Relaxed structures: Pnma Ni2Si(100) on I-42m Cu2HgSiTe4(110)

4 cells of Ni2Si(100) on 2 of Cu2HgSiTe4(110), with [010] along [1-11]; the film is strained by +2.0% and −3.3% in the plane and +0.8% along its normal. The learned potential PET-MAD placed the film on the substrate, for up to three pairs of terminations. DFT then relaxed up to 6 Å on each side of the interface, with the rest of the substrate held and the rest of the film rigid, and the same atoms of each slab alone.

The interface (24 Cu, 12 Hg, 80 Ni, 52 Si and 48 Te atoms), relaxed in r2SCAN+rVV10:
216
Lattice="7.3147 0 0 2.9304 13.9571 0 0 0 51.2" pbc="T T F"
Te 6.48 0.96 6.779
Te 4.288 7.938 6.779
Cu 4.273 0.499 7.629
Cu 2.081 7.477 7.629
Te 5.495 4.478 8.745
Te 3.303 11.456 8.745
Si 7.286 0.018 8.9
Si 5.094 6.997 8.9
Te 2.431 0.739 9.197
Te 7.554 7.718 9.197
Hg 3.092 3.498 9.561
Hg 8.215 10.477 9.561
Te 6.084 0.94 10.981
Te 3.892 7.918 10.981
Cu 6.084 3.532 11.073
Cu 3.892 10.51 11.073
Cu 1.551 6.949 11.258
Cu 6.673 13.927 11.258
Te 1.226 4.424 11.416
Te 6.348 11.402 11.416
Hg 0 0 13.367
Te 2.676 0.945 13.367
Si 2.561 3.489 13.367
Te 5.023 4.142 13.367
Hg 5.123 6.979 13.367
Te 7.798 7.924 13.367
Si 7.684 10.468 13.367
Te 2.83 11.121 13.367
Te 1.273 4.435 15.35
Te 6.396 11.413 15.35
Cu 3.657 0 15.531
Cu 6.219 3.489 15.531
Cu 1.465 6.979 15.531
Cu 4.027 10.468 15.531
Te 6.027 0.945 15.713
Te 3.835 7.924 15.713
Si 0 0 17.696
Te 2.461 0.653 17.696
Hg 2.561 3.489 17.696
Te 5.237 4.435 17.696
Si 5.123 6.979 17.696
Te 7.584 7.632 17.696
Hg 7.684 10.468 17.696
Te 3.045 11.413 17.696
Te 6.027 0.945 19.678
Te 3.835 7.924 19.678
Cu 3.657 0 19.86
Cu 6.219 3.489 19.86
Cu 1.465 6.979 19.86
Cu 4.027 10.468 19.86
Te 1.273 4.435 20.041
Te 6.396 11.413 20.041
Hg 0 0 22.024
Te 2.676 0.945 22.024
Si 2.561 3.489 22.024
Te 5.023 4.142 22.024
Hg 5.123 6.979 22.024
Te 7.798 7.924 22.024
Si 7.684 10.468 22.024
Te 2.83 11.121 22.024
Te 1.273 4.435 24.007
Te 6.396 11.413 24.007
Cu 3.657 0 24.188
Cu 6.219 3.489 24.188
Cu 1.465 6.979 24.188
Cu 4.027 10.468 24.188
Te 6.027 0.945 24.369
Te 3.835 7.924 24.369
Si 0 0 26.352
Te 2.461 0.653 26.352
Hg 2.561 3.489 26.352
Te 5.237 4.435 26.352
Si 5.123 6.979 26.352
Te 7.584 7.632 26.352
Hg 7.684 10.468 26.352
Te 3.045 11.413 26.352
Te 3.691 7.963 28.175
Te 6.067 0.915 28.409
Cu 6.37 3.451 28.435
Cu 4.025 10.476 28.529
Te 6.365 11.494 28.492
Cu 3.622 0.088 28.555
Cu 8.671 6.915 28.589
Te 1.41 4.375 28.846
Si 7.781 10.53 30.371
Te 5.148 4.274 30.507
Te 7.459 8.078 30.55
Hg 4.364 7.282 30.78
Te 2.878 11.12 30.814
Te 2.658 0.989 30.866
Si 2.74 3.559 31.008
Hg 6.505 0.101 31.197
Te 6.181 11.93 31.795
Cu 4.539 2.516 32.302
Te 7.944 5.229 32.282
Cu 4.032 9.372 32.372
Ni 4.448 0.159 32.823
Ni 0.968 0.613 33
Ni 7.838 7.63 33.025
Ni 4.185 7.155 33.221
Ni 2.443 3.668 33.31
Ni 9.538 10.611 33.434
Ni 6.352 3.662 33.492
Ni 5.806 10.529 33.674
Si 6.256 1.385 33.973
Si 2.749 1.343 34.107
Si 4.282 4.881 34.122
Si 2.357 8.338 34.074
Si 5.928 8.311 34.068
Ni 9.394 13.081 34.065
Ni 2.264 6.035 34.18
Ni 6.192 6.044 34.203
Ni 5.687 13 34.209
Si 7.63 11.769 34.38
Si 3.907 11.741 34.453
Ni 0.826 2.454 34.773
Ni 4.429 2.642 34.756
Ni 7.771 9.512 34.804
Si 7.938 4.712 34.947
Ni 4.071 9.479 34.922
Ni 4.582 0.123 35.416
Ni 0.925 0.069 35.471
Ni 4.2 6.972 35.543
Ni 7.867 7.144 35.526
Ni 2.639 4.189 35.86
Ni 5.977 4.249 35.936
Ni 9.439 11.212 35.879
Ni 5.814 11.191 35.984
Ni 2.654 1.694 36.433
Ni 6.284 1.71 36.367
Ni 5.925 8.669 36.438
Ni 2.285 8.679 36.471
Si 2.389 6.403 36.724
Si 6.052 6.42 36.74
Si 5.711 13.391 36.697
Si 9.349 13.411 36.687
Si 0.761 2.93 36.988
Si 7.71 9.929 37.018
Si 4.412 2.935 37.056
Si 4.058 9.939 37.106
Ni 7.924 5.186 37.348
Ni 4.252 5.208 37.431
Ni 3.905 12.197 37.371
Ni 7.588 12.197 37.379
Ni 0.836 0.746 37.902
Ni 4.509 0.733 37.899
Ni 4.136 7.707 37.934
Ni 7.788 7.714 37.931
Ni 2.534 3.513 38.337
Ni 6.245 3.504 38.341
Ni 9.501 10.515 38.345
Ni 5.884 10.505 38.37
Ni 2.43 6.027 39.017
Ni 6.087 6.027 39.017
Ni 5.724 13.006 39.017
Ni 9.381 13.006 39.017
Si 2.654 1.323 39.209
Si 6.312 1.323 39.209
Si 2.291 8.301 39.209
Si 5.948 8.301 39.209
Si 4.302 4.811 39.612
Si 7.959 4.811 39.612
Si 3.938 11.79 39.612
Si 7.596 11.79 39.612
Ni 0.777 2.535 39.817
Ni 4.435 2.535 39.817
Ni 4.071 9.513 39.817
Ni 7.729 9.513 39.817
Ni 0.93 0.095 40.394
Ni 4.588 0.095 40.394
Ni 4.224 7.074 40.394
Ni 7.882 7.074 40.394
Ni 2.492 4.093 40.812
Ni 6.149 4.093 40.812
Ni 5.785 11.072 40.812
Ni 9.443 11.072 40.812
Ni 2.636 1.684 41.502
Ni 6.293 1.684 41.502
Ni 2.273 8.662 41.502
Ni 5.93 8.662 41.502
Si 2.416 6.377 41.603
Si 6.074 6.377 41.603
Si 5.71 13.355 41.603
Si 9.368 13.355 41.603
Si 0.764 2.87 42.141
Si 4.422 2.87 42.141
Ni 4.284 5.167 42.133
Ni 7.941 5.167 42.133
Si 4.058 9.848 42.141
Si 7.716 9.848 42.141
Ni 3.92 12.146 42.133
Ni 7.578 12.146 42.133
Ni 0.862 0.58 42.895
Ni 4.52 0.58 42.895
Ni 4.156 7.559 42.895
Ni 7.813 7.559 42.895
Ni 2.567 3.722 43.309
Ni 6.225 3.722 43.309
Ni 5.861 10.701 43.309
Ni 9.519 10.701 43.309
Ni 2.427 6.091 43.88
Ni 6.084 6.091 43.88
Ni 5.721 13.07 43.88
Ni 9.378 13.07 43.88
Si 2.646 1.397 44.026
Si 6.303 1.397 44.026
Si 2.282 8.375 44.026
Si 5.94 8.375 44.026
Si 4.304 4.846 44.418
Si 7.961 4.846 44.418
Si 3.941 11.824 44.418
Si 7.598 11.824 44.418
Ni 0.787 2.579 44.486
Ni 4.444 2.579 44.486
Ni 4.081 9.558 44.486
Ni 7.738 9.558 44.486

The strained slab of Pnma Ni2Si(100) alone (80 Ni and 40 Si atoms), relaxed in r2SCAN+rVV10:
120
Lattice="7.3147 0 0 2.9304 13.9571 0 0 0 25.6" pbc="T T F"
Ni 0.863 0.291 7.124
Ni 4.521 0.291 7.124
Ni 4.157 7.269 7.124
Ni 7.815 7.269 7.124
Ni 2.509 3.607 7.418
Ni 6.166 3.607 7.418
Ni 5.803 10.585 7.418
Ni 9.46 10.585 7.418
Si 2.645 1.363 7.906
Si 6.302 1.363 7.906
Si 2.281 8.342 7.906
Si 5.939 8.342 7.906
Si 4.276 4.827 7.957
Si 7.933 4.827 7.957
Si 3.912 11.805 7.957
Si 7.57 11.805 7.957
Ni 2.4 6.048 8.234
Ni 6.057 6.048 8.234
Ni 5.693 13.027 8.234
Ni 9.351 13.027 8.234
Ni 0.763 2.528 8.646
Ni 4.42 2.528 8.646
Ni 4.056 9.506 8.646
Ni 7.714 9.506 8.646
Ni 0.922 0.09 9.486
Ni 4.579 0.09 9.486
Ni 4.216 7.068 9.486
Ni 7.873 7.068 9.486
Ni 2.53 4.185 9.836
Ni 6.187 4.185 9.836
Ni 5.824 11.163 9.836
Ni 9.481 11.163 9.836
Ni 2.643 1.687 10.29
Ni 6.3 1.687 10.29
Ni 2.279 8.665 10.29
Ni 5.937 8.665 10.29
Si 2.412 6.383 10.651
Si 6.069 6.383 10.651
Si 5.706 13.361 10.651
Si 9.363 13.361 10.651
Si 0.767 2.95 10.883
Si 4.425 2.95 10.883
Si 4.061 9.929 10.883
Si 7.719 9.929 10.883
Ni 4.289 5.188 11.325
Ni 7.946 5.188 11.325
Ni 3.925 12.166 11.325
Ni 7.582 12.166 11.325
Ni 0.845 0.755 11.857
Ni 4.502 0.755 11.857
Ni 4.139 7.734 11.857
Ni 7.796 7.734 11.857
Ni 2.573 3.488 12.266
Ni 6.23 3.488 12.266
Ni 2.209 10.467 12.265
Ni 5.867 10.467 12.265
Ni 2.439 6.01 12.948
Ni 6.096 6.01 12.948
Ni 5.733 12.988 12.948
Ni 9.39 12.988 12.948
Si 2.663 1.305 13.14
Si 6.32 1.305 13.14
Si 2.3 8.284 13.14
Si 5.957 8.284 13.14
Si 4.311 4.794 13.542
Si 7.968 4.794 13.542
Si 3.947 11.773 13.542
Si 7.605 11.773 13.542
Ni 0.786 2.517 13.748
Ni 4.443 2.517 13.748
Ni 4.08 9.496 13.748
Ni 7.737 9.496 13.748
Ni 0.939 0.077 14.324
Ni 4.596 0.077 14.324
Ni 4.233 7.056 14.324
Ni 7.89 7.056 14.324
Ni 2.5 4.075 14.742
Ni 6.158 4.075 14.742
Ni 5.794 11.054 14.742
Ni 9.452 11.054 14.742
Ni 2.645 1.666 15.433
Ni 6.302 1.666 15.433
Ni 2.281 8.645 15.433
Ni 5.939 8.645 15.433
Si 2.425 6.359 15.534
Si 6.082 6.359 15.534
Si 5.719 13.338 15.534
Si 9.376 13.338 15.534
Si 0.773 2.852 16.071
Si 4.43 2.852 16.071
Ni 4.293 5.15 16.064
Ni 7.95 5.15 16.064
Si 4.067 9.831 16.071
Si 7.724 9.831 16.071
Ni 3.929 12.128 16.064
Ni 7.587 12.128 16.064
Ni 0.871 0.562 16.825
Ni 4.528 0.562 16.825
Ni 4.165 7.541 16.825
Ni 7.822 7.541 16.825
Ni 2.576 3.705 17.24
Ni 6.233 3.705 17.24
Ni 5.87 10.683 17.24
Ni 9.527 10.683 17.24
Ni 2.436 6.074 17.81
Ni 6.093 6.074 17.81
Ni 5.73 13.052 17.81
Ni 9.387 13.052 17.81
Si 2.654 1.379 17.957
Si 6.312 1.379 17.957
Si 2.291 8.358 17.957
Si 5.948 8.358 17.957
Si 4.313 4.828 18.349
Si 7.97 4.828 18.349
Si 3.949 11.807 18.349
Si 7.607 11.807 18.349
Ni 0.795 2.561 18.417
Ni 4.453 2.561 18.417
Ni 4.089 9.54 18.417
Ni 7.747 9.54 18.417

The interface (24 Cu, 12 Hg, 80 Ni, 52 Si and 48 Te atoms), relaxed in r2SCAN+rVV10:
216
Lattice="7.3147 0 0 2.9304 13.9571 0 0 0 51.2" pbc="T T F"
Te 6.48 0.96 6.556
Te 4.288 7.938 6.556
Cu 4.273 0.499 7.406
Cu 2.081 7.477 7.406
Te 5.495 4.478 8.522
Te 3.303 11.456 8.522
Si 7.286 0.018 8.677
Si 5.094 6.997 8.677
Te 2.431 0.739 8.974
Te 7.554 7.718 8.974
Hg 3.092 3.498 9.338
Hg 8.215 10.477 9.338
Te 6.084 0.94 10.758
Te 3.892 7.918 10.758
Cu 6.084 3.532 10.85
Cu 3.892 10.51 10.85
Cu 1.551 6.949 11.036
Cu 6.673 13.927 11.036
Te 1.226 4.424 11.193
Te 6.348 11.402 11.193
Hg 0 0 13.144
Te 2.676 0.945 13.144
Si 2.561 3.489 13.144
Te 5.023 4.142 13.144
Hg 5.123 6.979 13.144
Te 7.798 7.924 13.144
Si 7.684 10.468 13.144
Te 2.83 11.121 13.144
Te 1.273 4.435 15.127
Te 6.396 11.413 15.127
Cu 3.657 0 15.309
Cu 6.219 3.489 15.309
Cu 1.465 6.979 15.309
Cu 4.027 10.468 15.309
Te 6.027 0.945 15.49
Te 3.835 7.924 15.49
Si 0 0 17.473
Te 2.461 0.653 17.473
Hg 2.561 3.489 17.473
Te 5.237 4.435 17.473
Si 5.123 6.979 17.473
Te 7.584 7.632 17.473
Hg 7.684 10.468 17.473
Te 3.045 11.413 17.473
Te 6.027 0.945 19.456
Te 3.835 7.924 19.456
Cu 3.657 0 19.637
Cu 6.219 3.489 19.637
Cu 1.465 6.979 19.637
Cu 4.027 10.468 19.637
Te 1.273 4.435 19.818
Te 6.396 11.413 19.818
Hg 0 0 21.801
Te 2.676 0.945 21.801
Si 2.561 3.489 21.801
Te 5.023 4.142 21.801
Hg 5.123 6.979 21.801
Te 7.798 7.924 21.801
Si 7.684 10.468 21.801
Te 2.83 11.121 21.801
Te 1.273 4.435 23.784
Te 6.396 11.413 23.784
Cu 3.657 0 23.965
Cu 6.219 3.489 23.965
Cu 1.465 6.979 23.965
Cu 4.027 10.468 23.965
Te 6.027 0.945 24.147
Te 3.835 7.924 24.147
Si 0 0 26.13
Te 2.461 0.653 26.13
Hg 2.561 3.489 26.13
Te 5.237 4.435 26.13
Si 5.123 6.979 26.13
Te 7.584 7.632 26.13
Hg 7.684 10.468 26.13
Te 3.045 11.413 26.13
Te 6.018 0.919 28.112
Cu 1.647 6.915 28.141
Cu 6.125 3.472 28.294
Te 1.148 4.456 28.303
Te 3.965 7.876 28.274
Cu 3.928 10.441 28.344
Te 6.364 11.332 28.326
Cu 6.591 13.884 28.291
Si 2.579 3.426 30.093
Si 7.808 10.36 30.231
Te 4.896 4.383 30.34
Te 2.738 0.96 30.554
Te 2.797 11.327 30.566
Hg 6.784 0.576 30.852
Te 7.949 7.938 31.12
Hg 4.381 7.187 31.324
Te 6.089 11.629 31.543
Cu 4.82 2.256 31.782
Te 1.135 4.449 31.935
Cu 4.31 9.777 31.957
Ni 6.189 8.101 33.011
Ni 2.493 8.151 32.991
Ni 2.927 1.171 33.126
Ni 6.495 1.137 33.226
Ni 6.476 3.694 33.48
Ni 2.437 10.701 33.47
Ni 2.698 3.702 33.78
Si 2.575 5.969 33.837
Ni 6.031 10.64 33.786
Si 9.538 12.924 33.831
Si 6.242 5.944 33.866
Si 7.949 9.43 33.917
Si 5.921 12.955 33.929
Si 0.975 2.312 33.959
Si 4.64 2.442 34.084
Si 4.218 9.433 34.241
Ni 1.106 0.15 34.524
Ni 4.366 7.178 34.451
Ni 8.037 7.192 34.498
Ni 4.749 0.182 34.605
Ni 4.578 4.692 34.98
Ni 7.915 11.655 35.001
Ni 8.127 4.747 35.085
Ni 4.147 11.722 35.053
Ni 6.161 8.819 35.45
Ni 2.802 1.864 35.501
Ni 6.478 1.926 35.507
Ni 2.386 8.866 35.451
Ni 2.579 6.367 36.112
Ni 6.223 6.362 36.122
Ni 9.538 13.342 36.138
Ni 5.867 13.336 36.199
Si 2.72 4.092 36.256
Si 6.365 4.096 36.331
Si 6.042 11.047 36.25
Si 2.363 11.058 36.316
Si 1.066 0.64 36.717
Si 4.365 7.605 36.676
Si 8.015 7.596 36.717
Si 4.733 0.628 36.774
Ni 0.946 2.904 36.95
Ni 4.578 2.893 36.94
Ni 4.239 9.854 36.895
Ni 7.891 9.851 36.949
Ni 4.434 5.367 37.504
Ni 8.104 5.382 37.528
Ni 4.072 12.329 37.531
Ni 7.746 12.32 37.51
Ni 2.531 8.24 37.935
Ni 6.159 8.238 37.94
Ni 2.87 1.278 37.965
Ni 6.549 1.274 37.962
Ni 2.739 3.742 38.599
Ni 6.396 3.742 38.599
Ni 2.376 10.72 38.599
Ni 6.033 10.72 38.599
Si 2.6 6.016 38.791
Si 6.257 6.016 38.791
Si 5.894 12.994 38.791
Si 9.551 12.994 38.791
Si 0.954 2.526 39.194
Si 4.611 2.526 39.194
Si 4.247 9.505 39.194
Si 7.905 9.505 39.194
Ni 1.092 0.252 39.384
Ni 4.749 0.252 39.384
Ni 4.386 7.231 39.384
Ni 8.043 7.231 39.384
Ni 4.527 4.786 39.971
Ni 8.185 4.786 39.971
Ni 4.164 11.765 39.971
Ni 7.821 11.765 39.971
Ni 2.799 1.817 40.421
Ni 6.456 1.817 40.421
Ni 2.436 8.795 40.421
Ni 6.093 8.795 40.421
Ni 2.588 6.365 41.04
Ni 6.246 6.365 41.04
Ni 5.882 13.344 41.04
Ni 9.54 13.344 41.04
Si 2.716 4.087 41.17
Si 6.373 4.087 41.17
Si 2.352 11.065 41.17
Si 6.01 11.065 41.17
Si 1.083 0.567 41.711
Si 4.74 0.567 41.711
Si 4.377 7.545 41.711
Si 8.034 7.545 41.711
Ni 0.926 2.854 41.778
Ni 4.583 2.854 41.778
Ni 4.22 9.832 41.778
Ni 7.877 9.832 41.778
Ni 4.464 5.303 42.41
Ni 8.122 5.303 42.41
Ni 4.101 12.281 42.41
Ni 7.758 12.281 42.41
Ni 2.901 1.275 42.92
Ni 6.558 1.275 42.92
Ni 2.537 8.254 42.92
Ni 6.195 8.254 42.92
Ni 2.718 3.68 43.402
Ni 6.375 3.68 43.402
Ni 2.355 10.659 43.402
Ni 6.012 10.659 43.402
Si 2.616 5.878 44.029
Si 6.273 5.878 44.029
Si 5.91 12.857 44.029
Si 9.567 12.857 44.029
Ni 1.117 0.183 44.114
Ni 4.774 0.183 44.114
Si 0.941 2.45 44.085
Si 4.598 2.45 44.085
Ni 4.41 7.162 44.114
Ni 8.068 7.162 44.114
Si 4.234 9.429 44.085
Si 7.892 9.429 44.085
Ni 4.498 4.656 44.731
Ni 8.156 4.656 44.731
Ni 4.135 11.634 44.731
Ni 7.792 11.634 44.731

The strained slab of Pnma Ni2Si(100) alone (80 Ni and 40 Si atoms), relaxed in r2SCAN+rVV10:
120
Lattice="7.3147 0 0 2.9304 13.9571 0 0 0 25.6" pbc="T T F"
Ni 2.837 1.192 6.993
Ni 6.494 1.192 6.993
Ni 2.473 8.17 6.993
Ni 6.132 8.17 6.993
Si 0.965 2.413 7.602
Si 4.622 2.414 7.603
Si 2.562 5.988 7.631
Si 6.22 5.988 7.631
Si 4.259 9.391 7.601
Si 7.916 9.393 7.604
Si 5.856 12.966 7.631
Si 9.514 12.966 7.631
Ni 2.755 3.711 7.658
Ni 6.413 3.711 7.658
Ni 2.392 10.69 7.658
Ni 6.048 10.69 7.658
Ni 1.06 0.209 8.305
Ni 4.717 0.209 8.305
Ni 4.354 7.188 8.304
Ni 8.011 7.188 8.305
Ni 4.547 4.782 8.841
Ni 8.204 4.782 8.841
Ni 4.183 11.761 8.841
Ni 7.841 11.76 8.84
Ni 2.821 1.876 9.344
Ni 6.478 1.875 9.344
Ni 2.458 8.854 9.344
Ni 6.115 8.854 9.344
Ni 2.569 6.376 9.94
Ni 6.227 6.376 9.94
Ni 5.863 13.354 9.94
Ni 9.521 13.354 9.94
Si 2.726 4.088 10.068
Si 6.384 4.088 10.068
Si 2.363 11.066 10.068
Si 6.02 11.066 10.068
Si 1.064 0.669 10.498
Si 4.721 0.669 10.498
Si 4.358 7.648 10.498
Si 8.015 7.648 10.498
Ni 0.936 2.923 10.767
Ni 4.593 2.923 10.767
Ni 4.23 9.902 10.767
Ni 7.887 9.902 10.767
Ni 4.432 5.391 11.334
Ni 8.089 5.391 11.334
Ni 4.069 12.37 11.334
Ni 7.726 12.369 11.334
Ni 2.877 1.271 11.786
Ni 6.534 1.271 11.786
Ni 2.514 8.249 11.786
Ni 6.171 8.249 11.786
Ni 2.732 3.759 12.414
Ni 6.39 3.759 12.414
Ni 2.369 10.738 12.414
Ni 6.026 10.738 12.414
Si 2.593 6.033 12.606
Si 6.251 6.033 12.606
Si 5.887 13.011 12.606
Si 9.545 13.011 12.606
Si 0.947 2.543 13.008
Si 4.604 2.543 13.008
Si 4.241 9.522 13.008
Si 7.898 9.522 13.008
Ni 1.085 0.269 13.198
Ni 4.743 0.269 13.198
Ni 4.379 7.248 13.198
Ni 8.037 7.248 13.198
Ni 4.521 4.803 13.786
Ni 8.178 4.803 13.786
Ni 4.157 11.782 13.786
Ni 7.815 11.782 13.786
Ni 2.793 1.834 14.235
Ni 6.45 1.834 14.235
Ni 2.429 8.812 14.235
Ni 6.087 8.812 14.235
Ni 2.582 6.382 14.854
Ni 6.239 6.382 14.854
Ni 5.876 13.361 14.854
Ni 9.533 13.361 14.854
Si 2.709 4.104 14.984
Si 6.367 4.104 14.984
Si 2.346 11.082 14.984
Si 6.003 11.082 14.984
Si 1.076 0.584 15.525
Si 4.734 0.584 15.525
Si 4.37 7.562 15.525
Si 8.027 7.562 15.525
Ni 0.919 2.871 15.592
Ni 4.577 2.871 15.592
Ni 4.213 9.85 15.592
Ni 7.871 9.85 15.592
Ni 4.458 5.32 16.224
Ni 8.115 5.32 16.224
Ni 4.094 12.299 16.224
Ni 7.752 12.299 16.224
Ni 2.894 1.292 16.734
Ni 6.552 1.292 16.734
Ni 2.531 8.271 16.734
Ni 6.188 8.271 16.734
Ni 2.712 3.697 17.216
Ni 6.369 3.697 17.216
Ni 2.348 10.676 17.216
Ni 6.005 10.676 17.216
Si 2.61 5.895 17.844
Si 6.267 5.895 17.844
Si 5.903 12.874 17.844
Si 9.561 12.874 17.844
Ni 1.11 0.201 17.928
Ni 4.767 0.201 17.928
Si 0.934 2.467 17.9
Si 4.591 2.467 17.9
Ni 4.404 7.179 17.928
Ni 8.061 7.179 17.928
Si 4.228 9.446 17.9
Si 7.885 9.446 17.9
Ni 4.492 4.673 18.546
Ni 8.149 4.673 18.546
Ni 4.128 11.651 18.546
Ni 7.786 11.651 18.546

The interface (24 Cu, 12 Hg, 80 Ni, 52 Si and 48 Te atoms), relaxed in r2SCAN+rVV10:
216
Lattice="7.3147 0 0 2.9304 13.9571 0 0 0 51.2" pbc="T T F"
Te 6.48 0.96 6.559
Te 4.288 7.938 6.559
Cu 4.273 0.499 7.41
Cu 2.081 7.477 7.41
Te 5.495 4.478 8.525
Te 3.303 11.456 8.525
Si 7.286 0.018 8.681
Si 5.094 6.997 8.681
Te 2.431 0.739 8.978
Te 7.554 7.718 8.978
Hg 3.092 3.498 9.341
Hg 8.215 10.477 9.341
Te 6.084 0.94 10.762
Te 3.892 7.918 10.762
Cu 6.084 3.532 10.854
Cu 3.892 10.51 10.854
Cu 1.551 6.949 11.039
Cu 6.673 13.927 11.039
Te 1.226 4.424 11.197
Te 6.348 11.402 11.197
Hg 0 0 13.148
Te 2.676 0.945 13.148
Si 2.561 3.489 13.148
Te 5.023 4.142 13.148
Hg 5.123 6.979 13.148
Te 7.798 7.924 13.148
Si 7.684 10.468 13.148
Te 2.83 11.121 13.148
Te 1.273 4.435 15.131
Te 6.396 11.413 15.131
Cu 3.657 0 15.312
Cu 6.219 3.489 15.312
Cu 1.465 6.979 15.312
Cu 4.027 10.468 15.312
Te 6.027 0.945 15.493
Te 3.835 7.924 15.493
Si 0 0 17.476
Te 2.461 0.653 17.476
Hg 2.561 3.489 17.476
Te 5.237 4.435 17.476
Si 5.123 6.979 17.476
Te 7.584 7.632 17.476
Hg 7.684 10.468 17.476
Te 3.045 11.413 17.476
Te 6.027 0.945 19.459
Te 3.835 7.924 19.459
Cu 3.657 0 19.641
Cu 6.219 3.489 19.641
Cu 1.465 6.979 19.641
Cu 4.027 10.468 19.641
Te 1.273 4.435 19.822
Te 6.396 11.413 19.822
Hg 0 0 21.805
Te 2.676 0.945 21.805
Si 2.561 3.489 21.805
Te 5.023 4.142 21.805
Hg 5.123 6.979 21.805
Te 7.798 7.924 21.805
Si 7.684 10.468 21.805
Te 2.83 11.121 21.805
Te 1.273 4.435 23.788
Te 6.396 11.413 23.788
Cu 3.657 0 23.969
Cu 6.219 3.489 23.969
Cu 1.465 6.979 23.969
Cu 4.027 10.468 23.969
Te 6.027 0.945 24.15
Te 3.835 7.924 24.15
Si 0 0 26.133
Te 2.461 0.653 26.133
Hg 2.561 3.489 26.133
Te 5.237 4.435 26.133
Si 5.123 6.979 26.133
Te 7.584 7.632 26.133
Hg 7.684 10.468 26.133
Te 3.045 11.413 26.133
Te 3.72 7.888 28.094
Te 6.122 0.881 28.211
Cu 6.687 13.884 28.239
Cu 6.176 3.437 28.322
Cu 3.924 10.401 28.269
Te 6.28 11.358 28.292
Te 1.23 4.394 28.389
Cu 8.639 6.956 28.415
Si 2.775 3.346 30.143
Si 7.525 10.259 30.221
Te 4.93 4.568 30.317
Te 2.551 11.178 30.281
Te 3.191 0.914 30.601
Te 7.362 7.81 30.612
Hg 7.196 0.206 30.88
Hg 4.064 7.649 30.957
Te 5.837 11.632 31.552
Te 0.851 3.617 31.904
Cu 3.972 3.671 32.599
Cu 3.443 10.584 32.604
Ni 3.952 1.186 33.14
Ni 0.33 1.308 33.149
Ni 7.323 8.097 33.199
Ni 3.634 8.139 33.37
Si 3.785 5.913 33.487
Si 7.096 12.905 33.485
Si 3.352 12.965 33.482
Si 7.414 5.904 33.573
Si 5.748 2.369 33.748
Si 5.466 9.259 33.801
Si 9.069 9.307 33.791
Si 2.159 2.251 34.014
Ni 1.987 4.579 33.963
Ni 5.272 11.558 34.014
Ni 5.662 4.635 34.123
Ni 8.94 11.621 34.054
Ni 2.21 0.041 34.602
Ni 5.878 0.151 34.555
Ni 1.852 7.014 34.644
Ni 5.529 7.029 34.642
Ni 7.243 9.971 35.012
Ni 3.966 3.009 35.066
Ni 7.548 2.996 35.082
Ni 3.585 9.984 35.06
Ni 3.776 5.466 35.745
Ni 7.096 12.437 35.711
Ni 3.433 12.45 35.731
Ni 7.464 5.453 35.783
Si 0.361 0.761 35.872
Si 4.024 0.756 35.864
Si 3.671 7.747 35.855
Si 7.333 7.746 35.861
Si 2.002 4.228 36.26
Si 5.31 11.225 36.272
Si 8.961 11.213 36.281
Si 5.662 4.246 36.351
Ni 2.153 1.957 36.477
Ni 5.798 1.968 36.495
Ni 5.465 8.957 36.479
Ni 9.113 8.952 36.474
Ni 1.938 6.503 37.128
Ni 5.586 6.5 37.115
Ni 5.23 13.47 37.106
Ni 8.879 13.47 37.089
Ni 3.828 3.601 37.541
Ni 3.495 10.584 37.528
Ni 7.152 10.581 37.528
Ni 7.526 3.59 37.555
Ni 3.645 8.115 38.145
Ni 0.346 1.127 38.156
Ni 4.006 1.128 38.156
Ni 7.301 8.111 38.152
Si 3.413 12.82 38.349
Si 7.071 12.82 38.348
Si 3.777 5.844 38.356
Si 7.436 5.841 38.352
Si 2.13 2.346 38.765
Si 5.788 2.346 38.765
Si 5.424 9.325 38.765
Si 9.082 9.325 38.765
Ni 1.992 4.62 38.955
Ni 5.649 4.62 38.955
Ni 5.286 11.598 38.955
Ni 8.943 11.598 38.955
Ni 2.219 0.083 39.588
Ni 5.877 0.083 39.588
Ni 1.856 7.062 39.588
Ni 5.513 7.062 39.588
Ni 3.94 2.982 39.993
Ni 7.597 2.982 39.993
Ni 3.576 9.961 39.993
Ni 7.234 9.961 39.993
Ni 3.802 5.464 40.592
Ni 7.459 5.464 40.592
Ni 3.438 12.442 40.592
Ni 7.096 12.442 40.592
Si 0.369 0.748 40.871
Si 4.027 0.748 40.871
Si 3.663 7.726 40.871
Si 7.321 7.726 40.871
Si 2.02 4.271 41.24
Si 5.677 4.271 41.24
Si 5.314 11.249 41.24
Si 8.971 11.249 41.24
Ni 2.154 1.978 41.477
Ni 5.812 1.978 41.477
Ni 5.448 8.956 41.477
Ni 9.105 8.956 41.477
Ni 1.922 6.487 42.038
Ni 5.58 6.487 42.038
Ni 5.216 13.466 42.038
Ni 8.873 13.466 42.038
Ni 3.874 3.532 42.374
Ni 7.532 3.532 42.374
Ni 3.511 10.511 42.374
Ni 7.168 10.511 42.374
Ni 0.384 1.112 43.134
Ni 4.041 1.112 43.134
Ni 3.678 8.091 43.134
Ni 7.335 8.091 43.134
Ni 2.028 4.589 43.65
Ni 5.685 4.589 43.65
Ni 5.322 11.568 43.65
Ni 8.979 11.568 43.65
Si 2.153 2.295 43.846
Si 5.81 2.295 43.846
Si 3.816 5.835 43.77
Si 7.473 5.835 43.77
Si 5.447 9.273 43.846
Si 9.104 9.273 43.846
Si 3.452 12.813 43.77
Si 7.11 12.813 43.77
Ni 2.292 0.064 44.419
Ni 5.949 0.064 44.419
Ni 1.928 7.042 44.419
Ni 5.586 7.042 44.419
Ni 3.934 3.297 44.705
Ni 7.591 3.297 44.705
Ni 3.57 10.275 44.705
Ni 7.228 10.275 44.705
